Relaxed structures: I41/amd TiO2(112) on P2/c Lu2WO6(100)

2 cells of TiO2(112) on 1 of Lu2WO6(100), with [11-1] along [010]; the film is strained by +3.7% and −4.6% in the plane and +0.3% along its normal. The learned potential PET-MAD placed the film on the substrate, for up to three pairs of terminations. DFT then relaxed up to 6 Å on each side of the interface, with the rest of the substrate held and the rest of the film rigid, and the same atoms of each slab alone.

The interface (24 Lu, 136 O, 32 Ti and 12 W atoms), relaxed in r2SCAN+rVV10:
204
Lattice="5.2086 0 0 0 11.1055 0 0 0 53.76" pbc="T T F"
O 4.827 1.663 6.593
O 0.632 6.899 6.56
Lu 1.063 3.224 7.176
O 3.104 10.812 7.386
O 2.074 5.017 7.609
W 4.008 1.035 8.094
W 1.251 6.793 8.149
O 2.671 2.423 8.155
O 2.708 7.952 8.239
O 5.172 2.927 8.863
O 0.293 8.325 8.891
Lu 1.792 9.831 8.919
O 0.232 0.312 8.996
Lu 3.547 4.454 9.102
O 5.096 5.864 9.138
O 2.907 0.546 9.874
O 2.461 6.074 10.01
Lu 4.005 7.578 10.29
Lu 1.265 1.981 10.426
O 2.772 3.5 10.839
O 2.453 9.113 10.818
O 5.092 9.329 11.446
O 0.137 3.743 11.47
Lu 1.642 5.328 11.829
Lu 3.568 10.828 11.839
O 5.039 1.336 11.89
O 0.17 6.928 11.902
W 3.932 3.013 12.415
W 1.277 8.565 12.415
O 2.504 1.693 12.488
O 2.705 7.246 12.488
O 3.386 4.669 13.063
O 1.823 10.222 13.063
O 0.727 5.125 13.899
O 4.481 10.677 13.899
Lu 0.957 1.065 14.007
Lu 4.252 6.618 14.007
O 4.481 2.559 14.114
O 0.727 8.112 14.114
O 1.823 3.015 14.95
O 3.386 8.568 14.95
O 2.504 0.438 15.524
O 2.705 5.991 15.524
W 1.277 4.671 15.598
W 3.932 10.224 15.598
O 5.023 0.779 16.092
O 0.185 6.331 16.092
Lu 3.568 2.396 16.151
Lu 1.641 7.948 16.151
O 5.043 3.934 16.539
O 0.165 9.486 16.539
O 2.411 4.149 17.177
O 2.797 9.702 17.177
Lu 1.242 0.105 17.608
Lu 3.966 5.658 17.608
O 2.797 1.613 18.038
O 2.411 7.166 18.038
O 0.165 1.829 18.677
O 5.043 7.382 18.677
Lu 1.641 3.367 19.065
O 0.185 4.984 19.123
Lu 3.568 8.92 19.065
O 5.023 10.537 19.123
W 3.932 1.091 19.618
W 1.277 6.644 19.618
O 2.705 5.325 19.691
O 2.504 10.878 19.691
O 3.386 2.748 20.266
O 1.823 8.301 20.266
O 0.727 3.204 21.101
O 4.481 8.757 21.101
Lu 4.252 4.697 21.209
Lu 0.957 10.25 21.209
O 4.481 0.638 21.317
O 0.727 6.191 21.317
O 1.823 1.094 22.152
O 3.386 6.647 22.152
O 2.696 4.052 22.699
W 1.259 2.743 22.792
W 3.948 8.296 22.814
O 2.509 9.603 22.783
O 0.147 4.432 23.234
Lu 1.629 6.047 23.312
O 5.039 9.971 23.287
Lu 3.57 0.468 23.363
O 4.99 2.046 23.679
O 0.197 7.595 23.715
O 2.348 2.229 24.425
O 2.81 7.704 24.448
Lu 3.909 3.747 24.682
Lu 1.288 9.322 24.84
O 2.108 4.955 25.102
O 2.845 10.872 25.262
O 4.71 5.44 25.822
O 0.22 11.103 25.817
O 4.931 8.708 26.189
O 0.054 3.024 26.309
Lu 1.639 1.484 26.356
Lu 3.529 7.139 26.47
W 1.087 4.823 26.68
W 4.004 10.278 26.774
O 1.53 6.488 27.035
O 2.591 9.105 26.966
O 2.464 3.568 27.209
O 3.414 0.92 27.506
Lu 4.239 2.818 28.234
O 0.161 4.665 28.435
O 4.822 10.119 28.448
O 0.831 1.613 28.616
O 3.386 6.531 28.691
O 0.601 7.417 29.181
Ti 4.859 6.007 29.772
O 2.543 10.786 29.945
Ti 4.305 11.042 29.926
Ti 2.181 7.146 30.01
Ti 1.785 1.375 30.108
O 3.706 1.866 30.205
O 1.407 5.705 30.806
O 4.509 4.314 31.096
O 3.877 6.966 31.112
O 4.562 9.581 31.111
O 0.542 0.533 31.188
O 1.808 2.988 31.239
O 1.923 8.585 31.243
Ti 3.51 3.017 32.129
Ti 0.874 4.413 32.167
Ti 3.538 8.435 32.235
Ti 0.901 9.99 32.226
O 2.667 4.358 33.141
O 2.639 9.967 33.139
O 0.006 3.03 33.18
O 0.044 8.614 33.254
O 3.268 1.536 33.404
O 0.639 5.798 33.504
O 0.607 0.171 33.643
O 3.212 7.162 33.629
Ti 2.313 0.142 34.525
Ti 4.918 1.67 34.523
Ti 2.313 5.695 34.525
Ti 4.918 7.223 34.523
O 3.992 0.233 35.517
O 1.382 1.567 35.528
O 3.992 5.786 35.517
O 1.382 7.12 35.528
O 4.596 3.024 35.86
O 1.986 4.356 35.871
O 4.596 8.576 35.86
O 1.986 9.909 35.871
Ti 1.061 2.919 36.864
Ti 3.666 4.446 36.861
Ti 1.061 8.472 36.864
Ti 3.666 9.999 36.861
O 2.74 3.009 37.856
O 0.131 4.343 37.867
O 2.74 8.562 37.856
O 0.131 9.896 37.867
O 3.344 0.247 38.199
O 0.734 1.579 38.21
O 3.344 5.8 38.199
O 0.734 7.132 38.21
Ti 5.017 0.142 39.203
Ti 2.414 1.67 39.2
Ti 5.017 5.695 39.203
Ti 2.414 7.223 39.2
O 1.488 0.233 40.195
O 4.087 1.567 40.206
O 1.488 5.786 40.195
O 4.087 7.12 40.206
O 2.092 3.024 40.537
O 4.69 4.356 40.549
O 2.092 8.576 40.537
O 4.69 9.909 40.549
Ti 3.765 2.919 41.541
Ti 1.162 4.446 41.539
Ti 3.765 8.472 41.541
Ti 1.162 9.999 41.539
O 0.229 2.978 42.516
O 2.831 4.385 42.52
O 0.229 8.531 42.516
O 2.831 9.938 42.52
O 0.778 0.228 42.873
O 3.382 1.587 42.876
O 0.778 5.781 42.873
O 3.382 7.14 42.876
Ti 2.491 0.222 43.862
Ti 5.096 1.59 43.859
Ti 2.491 5.774 43.862
Ti 5.096 7.143 43.859
O 4.092 0.277 44.939
O 1.487 1.534 44.94
O 4.092 5.83 44.939
O 1.487 7.087 44.94
O 4.678 2.996 45.088
O 2.075 4.368 45.089
O 4.678 8.549 45.088
O 2.075 9.921 45.089
Ti 1.302 3.141 46.122
Ti 3.907 4.223 46.12
Ti 1.302 8.694 46.122
Ti 3.907 9.776 46.12
O 2.782 3.123 47.139
O 0.181 4.249 47.135
O 2.782 8.675 47.139
O 0.181 9.801 47.135

The strained slab of I41/amd TiO2(112) alone (64 O and 32 Ti atoms), relaxed in r2SCAN+rVV10:
96
Lattice="5.2086 0 0 0 11.1055 0 0 0 32" pbc="T T F"
O 3.259 0.325 6.892
O 0.652 1.446 6.895
O 3.259 5.878 6.892
O 0.652 6.999 6.895
Ti 4.742 0.34 7.899
Ti 2.138 1.426 7.899
Ti 4.742 5.893 7.899
Ti 2.138 6.978 7.899
O 1.378 0.197 8.941
O 3.981 1.563 8.946
O 1.378 5.75 8.941
O 3.981 7.116 8.946
O 1.956 3.03 9.089
O 4.559 4.287 9.09
O 1.956 8.582 9.089
O 4.559 9.84 9.09
Ti 3.542 2.964 10.171
Ti 0.938 4.353 10.17
Ti 3.542 8.517 10.171
Ti 0.938 9.905 10.17
O 0.059 2.976 11.157
O 2.661 4.337 11.161
O 0.059 8.529 11.157
O 2.661 9.889 11.161
O 0.607 0.179 11.509
O 3.209 1.587 11.515
O 0.607 5.732 11.509
O 3.209 7.14 11.515
Ti 2.284 0.117 12.494
Ti 4.889 1.645 12.492
Ti 2.284 5.67 12.494
Ti 4.889 7.197 12.492
O 3.963 0.207 13.486
O 1.353 1.542 13.497
O 3.963 5.76 13.486
O 1.353 7.094 13.497
O 4.567 2.998 13.829
O 1.956 4.33 13.84
O 4.567 8.551 13.829
O 1.956 9.883 13.84
Ti 1.032 2.893 14.833
Ti 3.637 4.421 14.83
Ti 1.032 8.446 14.833
Ti 3.637 9.974 14.83
O 2.711 2.984 15.825
O 0.101 4.318 15.836
O 2.711 8.537 15.825
O 0.101 9.871 15.836
O 3.315 0.222 16.168
O 0.704 1.554 16.179
O 3.315 5.774 16.168
O 0.704 7.107 16.179
Ti 4.988 0.117 17.172
Ti 2.385 1.645 17.169
Ti 4.988 5.67 17.172
Ti 2.385 7.197 17.169
O 1.459 0.207 18.164
O 4.058 1.542 18.175
O 1.459 5.76 18.164
O 4.058 7.094 18.175
O 2.063 2.998 18.507
O 4.661 4.33 18.518
O 2.063 8.551 18.507
O 4.661 9.883 18.518
Ti 3.736 2.893 19.511
Ti 1.133 4.421 19.508
Ti 3.736 8.446 19.511
Ti 1.133 9.974 19.508
O 0.2 2.952 20.485
O 2.802 4.359 20.489
O 0.2 8.505 20.485
O 2.802 9.912 20.489
O 0.749 0.203 20.843
O 3.353 1.562 20.845
O 0.749 5.756 20.843
O 3.353 7.115 20.845
Ti 2.462 0.196 21.831
Ti 5.067 1.564 21.828
Ti 2.462 5.749 21.831
Ti 5.067 7.117 21.828
O 4.063 0.252 22.908
O 1.458 1.509 22.909
O 4.063 5.805 22.908
O 1.458 7.061 22.909
O 4.649 2.971 23.057
O 2.046 4.343 23.058
O 4.649 8.523 23.057
O 2.046 9.896 23.058
Ti 1.273 3.116 24.091
Ti 3.878 4.198 24.089
Ti 1.273 8.669 24.091
Ti 3.878 9.751 24.089
O 2.753 3.097 25.108
O 0.152 4.223 25.104
O 2.753 8.65 25.108
O 0.152 9.776 25.104

The interface (24 Lu, 136 O, 32 Ti and 12 W atoms), relaxed in r2SCAN+rVV10:
204
Lattice="5.2086 0 0 0 11.1055 0 0 0 56" pbc="T T F"
O 4.794 1.45 7.32
O 4.37 4.449 7.565
Lu 0.748 3.287 7.683
O 1.747 5.357 8.147
O 2.905 10.811 8.141
W 3.883 1.038 8.803
O 2.578 2.432 8.876
O 2.698 7.945 9.093
W 1.388 6.66 9.321
O 0.241 8.171 9.379
Lu 3.655 4.357 9.473
O 5.128 2.796 9.583
Lu 1.645 9.888 9.655
O 0.024 0.209 9.79
O 5.152 5.829 10.209
O 2.737 0.485 10.638
O 2.481 6.039 10.706
Lu 4.029 7.631 11.045
Lu 1.265 2.019 11.091
O 2.819 3.528 11.525
O 2.414 9.063 11.518
O 5.097 9.324 12.088
O 0.186 3.718 12.237
Lu 3.556 10.86 12.515
O 5.027 1.335 12.588
Lu 1.634 5.259 12.59
O 0.186 6.939 12.629
W 3.932 3.013 13.118
W 1.277 8.565 13.118
O 2.504 1.693 13.191
O 2.705 7.246 13.191
O 3.386 4.669 13.766
O 1.823 10.222 13.766
O 0.727 5.125 14.601
O 4.481 10.677 14.601
Lu 0.957 1.065 14.709
Lu 4.252 6.618 14.709
O 4.481 2.559 14.816
O 0.727 8.112 14.816
O 1.823 3.015 15.652
O 3.386 8.568 15.652
O 2.504 0.438 16.227
O 2.705 5.991 16.227
W 1.277 4.671 16.3
W 3.932 10.224 16.3
O 5.023 0.779 16.795
O 0.185 6.331 16.795
Lu 3.568 2.396 16.853
Lu 1.641 7.948 16.853
O 5.043 3.934 17.241
O 0.165 9.486 17.241
O 2.411 4.149 17.88
O 2.797 9.702 17.88
Lu 1.242 0.105 18.31
Lu 3.966 5.658 18.31
O 2.797 1.613 18.741
O 2.411 7.166 18.741
O 0.165 1.829 19.379
O 5.043 7.382 19.379
Lu 1.641 3.367 19.767
O 0.185 4.984 19.826
Lu 3.568 8.92 19.767
O 5.023 10.537 19.826
W 3.932 1.091 20.32
W 1.277 6.644 20.32
O 2.705 5.325 20.393
O 2.504 10.878 20.393
O 3.386 2.748 20.968
O 1.823 8.301 20.968
O 0.727 3.204 21.804
O 4.481 8.757 21.804
Lu 4.252 4.697 21.912
Lu 0.957 10.25 21.912
O 4.481 0.638 22.019
O 0.727 6.191 22.019
O 1.823 1.094 22.855
O 3.386 6.647 22.855
O 2.521 9.583 23.424
W 1.282 2.751 23.494
O 2.679 4.117 23.461
W 3.925 8.292 23.486
O 5.078 9.872 23.875
O 0.15 4.469 24.049
Lu 3.642 0.439 24.083
Lu 1.625 6.036 24.09
O 5.015 2.104 24.395
O 0.087 7.503 24.541
O 2.401 2.262 25.087
O 2.754 7.758 25.127
Lu 3.882 3.813 25.536
Lu 1.159 9.222 25.521
O 2.549 10.824 25.822
O 4.954 0.04 25.928
O 2.281 5.3 26.09
Lu 1.292 1.332 26.736
O 5.002 5.551 27.048
O 4.914 8.814 27.049
O 5.174 2.985 27.079
Lu 3.477 7.166 27.061
W 3.83 10.417 27.302
O 2.471 3.3 27.623
O 2.544 9.061 27.593
W 1.277 4.736 27.8
O 2.71 0.667 28.146
O 5.076 0.212 28.364
O 2.221 6.029 28.576
Lu 4.039 2.231 28.725
O 0.519 4.106 29.486
O 5.009 7.601 30.323
O 2.616 2.78 30.354
O 2.459 8.718 30.436
O 5.066 1.781 30.578
Ti 0.964 3.212 31.152
Ti 3.55 7.54 31.384
Ti 0.949 8.65 31.381
Ti 3.579 1.916 31.732
O 4.438 3.277 32.434
O 1.702 7.377 32.401
O 1.774 1.905 32.501
O 4.325 8.712 32.477
O 1.205 4.669 32.557
O 3.782 5.948 32.603
O 1.098 10.226 32.608
O 3.721 0.301 32.673
Ti 2.198 5.992 33.636
Ti 2.048 0.451 33.666
Ti 4.811 4.609 33.723
Ti 4.713 10.085 33.738
O 0.4 0.399 34.695
O 3.071 4.601 34.655
O 0.469 5.961 34.675
O 3.014 10.137 34.693
O 5.097 3.209 35.041
O 2.483 7.366 35.023
O 5.093 8.748 35.049
O 2.474 1.793 35.059
Ti 0.802 1.737 36.023
Ti 3.405 3.265 36.02
Ti 0.802 7.29 36.023
Ti 3.405 8.817 36.02
O 4.332 1.828 37.015
O 1.733 3.162 37.026
O 4.332 7.38 37.015
O 1.733 8.714 37.026
O 1.129 0.398 37.369
O 3.728 4.618 37.358
O 1.129 5.95 37.369
O 3.728 10.171 37.358
Ti 4.657 0.488 38.359
Ti 2.054 4.513 38.361
Ti 4.657 6.041 38.359
Ti 2.054 10.066 38.361
O 2.985 0.385 39.364
O 0.375 4.604 39.354
O 2.985 5.938 39.364
O 0.375 10.157 39.354
O 4.98 1.842 39.697
O 2.381 3.174 39.708
O 4.98 7.395 39.697
O 2.381 8.727 39.708
Ti 3.306 1.737 40.7
Ti 0.701 3.265 40.698
Ti 3.306 7.29 40.7
Ti 0.701 8.817 40.698
O 1.627 1.828 41.693
O 4.237 3.162 41.703
O 1.627 7.38 41.693
O 4.237 8.714 41.703
O 3.634 0.398 42.047
O 1.023 4.618 42.035
O 3.634 5.95 42.047
O 1.023 10.171 42.035
Ti 1.953 0.488 43.037
Ti 4.558 4.513 43.039
Ti 1.953 6.041 43.037
Ti 4.558 10.066 43.039
O 0.284 0.427 44.018
O 2.886 4.572 44.014
O 0.284 5.979 44.018
O 2.886 10.125 44.014
O 2.337 1.823 44.371
O 4.942 3.182 44.374
O 2.337 7.376 44.371
O 4.942 8.735 44.374
Ti 0.624 1.816 45.36
Ti 3.228 3.184 45.356
Ti 0.624 7.369 45.36
Ti 3.228 8.737 45.356
O 4.232 1.872 46.437
O 1.628 3.129 46.438
O 4.232 7.425 46.437
O 1.628 8.681 46.438
O 1.04 0.41 46.587
O 3.645 4.591 46.586
O 1.04 5.963 46.587
O 3.645 10.143 46.586
Ti 4.417 0.265 47.618
Ti 1.813 4.736 47.62
Ti 4.417 5.818 47.618
Ti 1.813 10.289 47.62
O 2.934 0.29 48.633
O 0.333 4.717 48.636
O 2.934 5.843 48.633
O 0.333 10.27 48.636
